Relaxed crystal structures

CuIn2PSe2 (I-4m2), relaxed in r2SCANh:
{"group": "I-4m2", "cell": {"a": 4.14, "c": 17.407}, "sites": [["Cu", "2a", 0, 0, 0], ["In", "4e", 0, 0, 0.3348], ["P", "2c", 0, 0.5, 0.25], ["Se", "4f", 0, 0.5, 0.5736]]}

Cu2MgSiSe3S (Pmn21), relaxed in r2SCAN:
{"group": "Pmn2_1", "cell": {"a": 7.839, "b": 6.72, "c": 6.392}, "sites": [["Cu", "4b", 0.2396, 0.3166, 0], ["Mg", "2a", 0, 0.8614, -0.007], ["Si", "2a", 0, 0.1792, 0.5077], ["S", "2a", 0, 0.196, 0.845], ["Se", "2a", 0, 0.855, 0.3974], ["Se", "4b", 0.2339, 0.3399, 0.3761]]}
